Relaxed structures: amorphous As5Se90S5

A learned potential made each cell by melting and quenching, and DFT then relaxed it at 0 K.

A cell of the glass, with its volume free (As6S5Se91), relaxed in r2SCAN+rVV10:
102
Lattice="14.6629 0 0 0 14.6629 0 0 0 14.6629" pbc="T T T"
Se 4.82 11.618 0.098
S 5.268 9.443 0.18
Se 12.984 14.192 0.646
Se 2.367 5.078 0.664
Se 4.902 1.143 0.895
As 12.106 5.344 0.908
As 1.363 12.468 1.147
Se 9.117 13.23 1.212
Se 2.607 7.178 1.328
Se 8.663 7.058 1.649
Se 0.077 7.966 1.744
Se 8.561 10.842 1.772
Se 3.595 12.094 2.038
Se 8.389 3.027 2.221
Se 13.987 5.875 2.371
As 12.231 12.707 2.376
S 5.93 0.582 2.796
Se 2.203 0.728 2.801
Se 1.124 2.848 2.857
Se 6.825 6.245 2.935
Se 11.544 9.094 2.859
Se 13.564 2.363 3.123
Se 10.244 13.932 3.086
Se 10.322 2.871 3.517
Se 4.719 9.213 3.502
Se 6.544 2.526 3.608
Se 9.672 10.449 3.7
Se 13.735 13.39 4.12
Se 10.499 5.029 4.444
Se 0.128 11.311 4.445
Se 6.511 7.953 4.478
Se 3.67 4.744 4.632
Se 2.1 6.512 4.567
Se 7.138 12.432 4.685
Se 3.32 0.652 4.871
As 12.532 8.278 4.852
Se 3.213 9.516 5.255
Se 13.213 2.237 5.584
Se 3.74 11.783 5.796
Se 8.254 14.142 5.843
Se 13.446 10.242 6.036
Se 10.398 8.149 6.053
Se 0.503 6.053 6.189
Se 1.62 0.328 6.449
Se 5.971 11.359 6.429
Se 0.62 2.513 6.509
Se 10.003 4.401 6.684
Se 4.787 5.019 6.662
Se 6.391 0.445 7.038
Se 7.383 2.545 7.13
Se 11.863 13.9 7.158
Se 11.821 5.282 7.804
Se 1.688 7.179 7.982
Se 10.178 12.466 7.977
Se 11.01 7.478 8.198
Se 3.446 3.905 8.27
Se 6.099 8.001 8.339
Se 11.539 1.232 8.358
Se 3.898 1.598 8.622
Se 0.844 11.334 8.606
Se 7.881 9.449 8.8
Se 11.363 10.608 8.81
As 3.231 11.169 9.057
Se 8.445 2.729 9.236
Se 14.588 7.971 9.289
Se 6.916 11.448 9.619
Se 3.583 13.393 9.989
Se 1.349 14.251 10.095
Se 6.971 4.17 10.41
Se 12.506 0.924 10.467
Se 5.387 7.355 10.504
Se 3.17 8.107 10.549
S 0.323 12.372 10.478
Se 13.897 6.136 10.583
Se 5.021 1.745 10.761
Se 8.404 6.049 10.773
Se 6.939 0.323 10.894
Se 11.891 10.626 11.112
Se 3.199 10.348 11.308
Se 2.035 2.883 11.557
Se 2.505 5.15 11.588
Se 10.703 0.149 11.742
Se 6.749 10.923 11.908
Se 11.114 6.319 12.321
Se 10.142 9.695 12.365
Se 0.563 6.12 12.534
Se 9.754 2.136 12.583
Se 8.793 11.595 12.85
Se 6.498 14.098 13.007
As 8.919 5.605 13.083
Se 12.708 12.641 13.507
S 2.64 2.284 13.638
Se 1.721 13.522 13.694
Se 3.681 8.248 13.968
Se 12.288 7.268 14.122
Se 7.981 7.582 14.121
S 6.591 1.377 14.182
Se 12.892 3.5 14.239
Se 0.98 1.026 14.3
Se 1.091 10.435 14.535
Se 13.367 10.626 14.455
Se 10.84 2.385 14.628

A cell of the glass, with its volume free (As4S5Se88), relaxed in r2SCAN+rVV10:
97
Lattice="14.424 0 0 0 14.424 0 0 0 14.424" pbc="T T T"
Se 9.277 5.89 0.281
Se 0.26 13.719 0.347
Se 11.499 6.209 0.892
Se 10.571 13.254 0.92
Se 6.737 14.012 0.913
Se 4.751 4.721 0.957
Se 1.201 11.67 1.007
Se 12.797 2.37 1.077
Se 7.643 7.465 1.127
Se 12.485 9.75 1.114
Se 4.751 13.036 1.434
Se 6.596 1.878 1.49
Se 7.687 10.791 1.699
S 3.75 7.794 1.807
S 9.396 9.531 1.917
Se 9.369 3.504 2.164
Se 12.434 13.441 2.329
Se 0.224 2.139 2.505
Se 2.319 8.915 3.035
Se 9.211 1.23 3.138
Se 12.894 8.503 3.061
Se 1.638 5.515 3.304
Se 3.798 10.797 3.439
Se 10.976 4.445 3.523
Se 3.975 1.534 3.726
Se 14.365 3.983 3.941
As 11.786 11.807 4.072
Se 5.724 4.629 4.243
Se 1.488 13.577 4.221
Se 8.341 12.708 4.445
Se 13.602 10.289 4.465
Se 9.197 5.231 5.044
Se 6.173 12.321 5.048
S 2.216 1.006 5.072
Se 5.643 2.364 5.124
Se 6.073 7.987 5.149
Se 10.216 1.37 5.2
Se 2.716 5.831 5.34
Se 2.746 11.79 5.255
S 12.652 13.114 5.705
Se 6.413 5.887 6.154
Se 9.499 11.505 6.238
Se 10.474 8.158 6.272
Se 1.311 7.463 6.364
Se 13.687 6.386 6.639
Se 5.626 14.111 6.628
Se 4.664 9.034 6.674
Se 8.589 2.06 6.75
Se 10.295 5.822 6.975
Se 13.79 1.866 7.102
Se 10.932 13.018 7.221
Se 7.606 0.113 7.741
Se 6.273 10.276 7.873
Se 10.923 9.524 8.059
Se 13.27 10.084 8.069
Se 1.059 13.179 8.091
Se 0.775 3.408 8.199
Se 3.581 1.391 8.61
Se 13.635 0.139 8.693
Se 13.821 5.221 8.688
Se 7.204 3.802 9.054
Se 4.932 4.481 9.144
Se 2.768 13.769 9.553
Se 6.016 9.562 10.089
Se 3.098 6.768 10.222
Se 10.989 7.244 10.218
Se 1.615 10.225 10.154
As 13.659 10.118 10.433
Se 11.55 2.148 10.602
As 4.338 2.598 10.559
Se 7.128 7.549 10.577
Se 8.457 4.541 10.888
Se 6.223 12.751 11.054
Se 13.501 12.444 11.156
Se 1.566 8.177 11.403
Se 9.247 8.315 11.36
Se 9.679 1.129 11.546
S 2.445 3.444 11.498
Se 11.199 12.372 11.543
Se 11.785 5.627 11.775
Se 13.512 1.809 11.885
As 3.514 5.337 12.178
Se 4.943 14.341 12.261
Se 8.061 12.371 12.352
Se 8.448 2.893 12.545
Se 1.72 14.381 12.98
Se 5.095 10.193 13.235
Se 12.423 7.246 13.387
Se 13.54 3.463 13.544
Se 3.51 12.886 13.489
Se 1.721 6.072 13.634
Se 7.28 10.204 13.732
Se 10.819 11.512 13.727
Se 6.181 6.187 14.138
Se 3.006 8.029 14.122
Se 4.97 2.678 14.331
Se 0.048 9.943 14.294

A cell of the glass, with its volume free (As6S5Se91), relaxed in r2SCAN+rVV10:
102
Lattice="14.6504 0 0 0 14.6504 0 0 0 14.6504" pbc="T T T"
Se 8.604 4.161 0.007
Se 14.396 2.092 0.351
Se 3.48 3.246 0.414
Se 4.689 11.102 0.41
Se 4.037 8.749 0.49
Se 14.467 10.672 0.689
Se 6.997 7.283 0.805
Se 9.133 6.295 0.928
Se 8.945 12.52 0.971
Se 11.986 4.706 1.216
Se 8.219 10.261 1.158
As 0.21 8.344 1.335
As 6.18 1.925 1.513
Se 13.3 13.985 1.649
Se 4.829 0.013 2.186
Se 10.158 9.283 2.15
Se 10.874 2.996 2.378
Se 5.726 6.018 2.38
Se 0.871 14.259 2.482
Se 0.082 5.07 2.63
Se 8.098 1.049 2.67
Se 2.92 2.839 2.662
Se 5.099 11.09 2.797
As 6.864 13.614 2.998
Se 13.303 8.875 3.127
Se 12.333 12.529 3.192
Se 2.319 5.001 3.341
Se 3.069 8.049 3.427
S 3.163 11.725 3.546
Se 12.636 2.136 3.746
Se 10.587 13.965 4.044
Se 5.299 7.275 4.263
S 9.939 9.056 4.312
Se 13.455 5.443 4.575
Se 2.254 9.844 4.56
Se 0.698 0.297 4.69
Se 9.177 6.938 4.665
Se 14.143 7.668 4.941
Se 8.159 11.456 5.159
Se 6.884 13.447 5.436
Se 3.963 3.147 5.747
Se 5.794 1.681 5.783
Se 7.773 2.918 5.82
Se 11.931 2.317 5.911
Se 0.908 12.947 5.939
Se 10.766 0.136 6.17
Se 4.964 9.864 6.187
Se 13.414 12.269 6.572
Se 7.198 10.046 6.814
Se 9.273 7.081 6.975
Se 2.903 6.89 7.194
Se 1.564 4.879 7.364
Se 4.051 11.677 7.48
Se 11.496 6.584 7.621
Se 12.586 8.689 7.737
Se 1.703 1.47 7.796
Se 5.038 6.143 7.781
Se 10.247 10.988 7.82
As 3.26 3.314 8.064
Se 7.882 3.72 8.052
S 2.114 10.872 8.063
Se 13.018 13.567 8.493
Se 9.335 12.906 8.731
Se 13.117 3.753 8.798
S 5.565 1.192 9.415
Se 7.639 1.747 9.363
Se 11.352 2.371 9.418
Se 11.573 9.842 9.508
Se 7.218 12.192 9.525
Se 2.328 9.362 9.7
Se 6.415 8.848 9.876
Se 0.888 1.272 10.006
Se 5.359 6.686 10.042
Se 14.174 12.356 10.107
Se 13.228 5.429 10.456
As 1.591 13.668 10.459
Se 9.445 7.186 10.558
Se 2.314 5.466 11.041
Se 8.439 5.099 11.052
Se 12.369 1.152 11.24
Se 4.496 2.193 11.242
S 7.963 8.594 11.404
Se 2.194 10.723 11.657
Se 0.311 4.534 11.804
Se 7.176 12.979 11.811
Se 4.895 13.389 11.844
Se 2.262 7.568 12.146
Se 4.451 11.038 12.143
Se 10.412 12.811 12.116
Se 10.342 0.528 12.238
Se 6.196 2.951 12.589
Se 9.817 4.058 12.65
Se 0.639 13.801 12.683
Se 4.445 7.653 13.121
Se 13.631 10.487 13.151
As 1.733 2.31 13.644
Se 12.001 8.89 13.662
Se 2.377 0.027 14.003
Se 7.025 1.22 13.976
Se 12.707 3.407 13.999
Se 13.534 7.226 14.272
Se 10.928 12.313 14.349

A cell of the glass, with its volume free (As4S5Se88), relaxed in r2SCAN+rVV10:
97
Lattice="14.4641 0 0 0 14.4641 0 0 0 14.4641" pbc="T T T"
Se 12.072 11.981 0.005
Se 3.761 5.089 0.156
Se 8.33 4.068 0.319
Se 5.347 10.252 0.287
Se 13.034 9.807 0.456
Se 13.948 13.133 0.739
Se 3.605 0.228 1.014
Se 10.337 3.072 1.006
S 10.534 7.206 1.021
Se 8.467 12.154 0.961
Se 0.416 4.108 1.274
Se 8.515 7.873 1.518
Se 5.271 8.306 1.624
As 13.218 5.825 1.912
Se 10.177 13.402 1.941
Se 2.571 4.564 2.111
Se 3.696 12.728 2.411
Se 3.133 8.278 2.567
Se 8.526 0.453 2.837
Se 7.489 11.134 2.835
Se 13.488 13.566 3.034
Se 13.173 1.406 3.221
Se 9.888 2.299 3.187
Se 8.921 9.363 3.343
Se 5.823 2.128 3.401
Se 14.391 7.222 3.461
Se 0.888 2.169 3.821
Se 12.059 4.762 3.772
Se 1.32 11.309 3.904
Se 3.221 9.988 4.23
Se 4.843 5.479 4.277
Se 12.408 10.024 4.341
Se 3.489 13.825 4.48
Se 5.619 0.242 4.819
Se 6.441 3.912 4.829
As 13.852 5.555 5.172
Se 10.895 11.723 5.281
Se 14.326 10.42 5.599
Se 10.843 7.841 5.747
Se 1.133 0.967 5.824
S 3.203 5.032 5.802
Se 2.312 6.986 6.023
Se 8.599 14.128 6.03
Se 10.641 0.72 6.156
Se 9.937 2.988 6.513
Se 7.194 10.443 6.592
Se 7.241 7.089 6.661
Se 9.354 6.196 6.843
Se 12.689 6.921 6.822
Se 13.805 1.939 7.056
Se 2.787 11.32 7.346
Se 4.119 7.985 7.373
Se 11.571 11.738 7.467
Se 6.371 12.361 7.627
S 5.613 2.295 8.081
S 8.191 13.489 8.192
Se 7.025 8.772 8.306
Se 11.197 3.454 8.428
Se 10.67 9.837 8.678
Se 2.494 13.133 8.748
Se 6.933 3.881 8.848
Se 3.019 9.386 8.814
Se 0.332 2.489 9.101
Se 1.726 6.17 9.078
Se 0.113 13.256 9.061
Se 14.314 4.802 9.247
Se 5.591 0.57 9.418
Se 10.431 1.905 10.001
Se 5.487 5.392 9.971
Se 9.244 6.679 10.253
Se 3.615 1.007 10.803
Se 10.862 10.891 10.755
Se 11.444 6.532 10.869
Se 2.438 6.494 11.326
Se 13.83 8.774 11.29
Se 14.073 13.097 11.344
Se 7.48 12.699 11.443
Se 1.223 10.133 11.523
Se 9.846 3.359 11.817
Se 13.262 0.784 11.914
Se 3.684 13.433 11.948
Se 7.771 7.36 12.01
Se 8.847 10.908 11.999
Se 7.284 1.625 12.114
Se 6.37 5.462 12.134
S 8.736 14.438 12.2
Se 1.511 3.345 12.281
Se 11.757 4.548 12.286
As 0.256 6.746 12.297
Se 4.064 9.618 12.889
Se 3.661 3.151 13.263
Se 0.185 1.734 13.5
Se 5.042 13.846 13.838
Se 11.545 8.363 13.862
As 1.859 9.917 13.851
Se 1.091 7.654 14.34
Se 6.914 2.236 14.364

A cell of the glass, with its volume free (As6S5Se91), relaxed in r2SCAN+rVV10:
102
Lattice="14.7197 0 0 0 14.7197 0 0 0 14.7197" pbc="T T T"
Se 11.888 4.436 0.06
Se 4.44 6.209 0.192
Se 10.03 14.213 0.443
Se 5.988 12.24 0.491
Se 6.732 3.801 0.962
Se 9.738 6.854 1.086
Se 1.53 3.488 1.19
Se 1.524 1.195 1.264
S 0.013 9.297 1.447
Se 11.587 10.144 1.449
Se 5.494 10.195 1.53
Se 1.934 10.379 1.592
Se 9.31 10.511 1.616
Se 11.304 3.065 1.886
Se 1.449 12.628 2.104
Se 14.12 0.523 2.381
Se 5.173 6.963 2.378
Se 8.665 8.36 2.474
As 7.371 2.147 2.601
Se 14.639 7.564 2.825
Se 3.189 3.829 2.934
Se 5.568 0.589 2.96
Se 13.222 2.502 3.146
Se 7.24 13.656 3.186
Se 11.422 13.178 3.29
Se 3.271 7.481 3.524
Se 4.582 10.864 3.632
Se 2.127 13.192 4.284
Se 10.473 0.328 4.372
Se 8.388 5.006 4.403
Se 6.637 3.392 4.514
Se 2.458 5.367 4.455
Se 13.18 8.218 4.527
Se 6.419 11.316 4.993
Se 12.132 11.765 5.013
Se 10.355 10.148 5.19
Se 8.439 14.148 5.173
Se 0.116 13.686 5.444
Se 7.475 6.775 5.599
Se 1.197 2.528 5.659
Se 14.477 9.76 5.702
Se 3.255 1.546 6.069
Se 9.838 2.709 6.63
Se 1.03 8.011 6.769
Se 6.37 9.694 6.847
Se 11.451 4.412 6.855
S 9.945 10.011 7.308
Se 3.745 12.594 7.297
Se 14.419 1.9 7.389
Se 0.382 12.425 7.413
Se 3.873 3.314 7.618
Se 4.051 6.871 7.603
Se 3.064 8.979 7.607
Se 10.676 13.999 7.621
Se 7.427 6.076 7.856
Se 8.029 11.012 7.861
Se 0.276 5.421 8.162
Se 5.774 13.512 8.22
As 10.952 1.538 8.444
Se 5.844 2.471 8.428
Se 9.454 6.915 8.642
As 2.083 13.677 8.597
Se 12.445 8.157 8.94
Se 10.93 5.107 9.011
Se 0.274 3.26 9.207
Se 13.287 10.321 9.308
Se 10.137 12.932 9.649
Se 5.154 0.536 9.651
Se 3.446 5.89 9.677
As 14.512 7.216 9.783
Se 8.214 14.245 10.036
Se 9.326 1.573 10.277
Se 6.777 9.178 10.26
Se 1.628 12.09 10.477
Se 3.679 11.084 10.911
Se 5.412 5.846 10.966
As 9.063 9.046 11.184
Se 12.435 11.151 11.328
Se 12.672 2.869 11.536
Se 12.887 0.515 11.573
Se 13.356 6.148 11.606
Se 1.89 0.386 11.854
Se 9.199 6.725 11.927
Se 5.563 8.006 11.87
S 4.864 12.689 11.871
Se 2.652 2.626 12.023
Se 8.596 11.973 12.572
Se 5.946 1.769 12.717
Se 0.458 5.142 12.719
S 11.085 3.417 12.997
Se 14.63 0.259 13.114
Se 13.633 10.152 13.108
Se 10.571 13.109 13.146
S 8.623 9.851 13.233
As 7.859 2.821 13.785
Se 4.061 2.643 13.883
Se 4.177 13.046 13.943
Se 8.176 6.518 14.016
Se 2.912 7.73 14.052
Se 12.034 8.838 14.199
Se 7.979 0.45 14.452
Se 0.855 6.649 14.471
